Relaxed crystal structures

Sr(N3)2 (I422), relaxed in r2SCAN:
{"group": "I422", "cell": {"a": 5.958, "c": 5.868}, "sites": [["Sr", "2a", 0, 0, 0], ["N", "4d", 0, 0.5, 0.25], ["N", "8j", 0.1392, 0.6392, 0.25]]}

Ba(N3)2 (I422), relaxed in r2SCAN:
{"group": "I422", "cell": {"a": 6.286, "c": 6.079}, "sites": [["Ba", "2a", 0, 0, 0], ["N", "4d", 0, 0.5, 0.25], ["N", "8j", 0.1321, 0.6321, 0.25]]}

Mg(N3)2 (P2/m), relaxed in r2SCAN:
{"group": "P2/m", "cell": {"a": 5.097, "b": 3.384, "c": 6.277, "beta": 98.39}, "sites": [["Mg", "1a", 0, 0, 0], ["N", "1e", 0.5, 0.5, 0], ["N", "2n", 0.2925, 0.5, 0.058], ["N", "1c", 0, 0, 0.5], ["N", "2m", -0.0654, 0, 0.3146]]}

Al(N3)3 (R32), relaxed in r2SCAN:
{"group": "R32", "cell": {"a": 6.784, "c": 10.534}, "sites": [["Al", "3a", 0, 0, 0], ["N", "9e", 0.6835, 0, 0.5], ["N", "18f", 0.162, 0.2712, 0.1111]]}

Ra(N3)2 (I422), relaxed in r2SCAN:
{"group": "I422", "cell": {"a": 6.459, "c": 6.176}, "sites": [["Ra", "2a", 0, 0, 0], ["N", "4d", 0, 0.5, 0.25], ["N", "8j", 0.1286, 0.6286, 0.25]]}
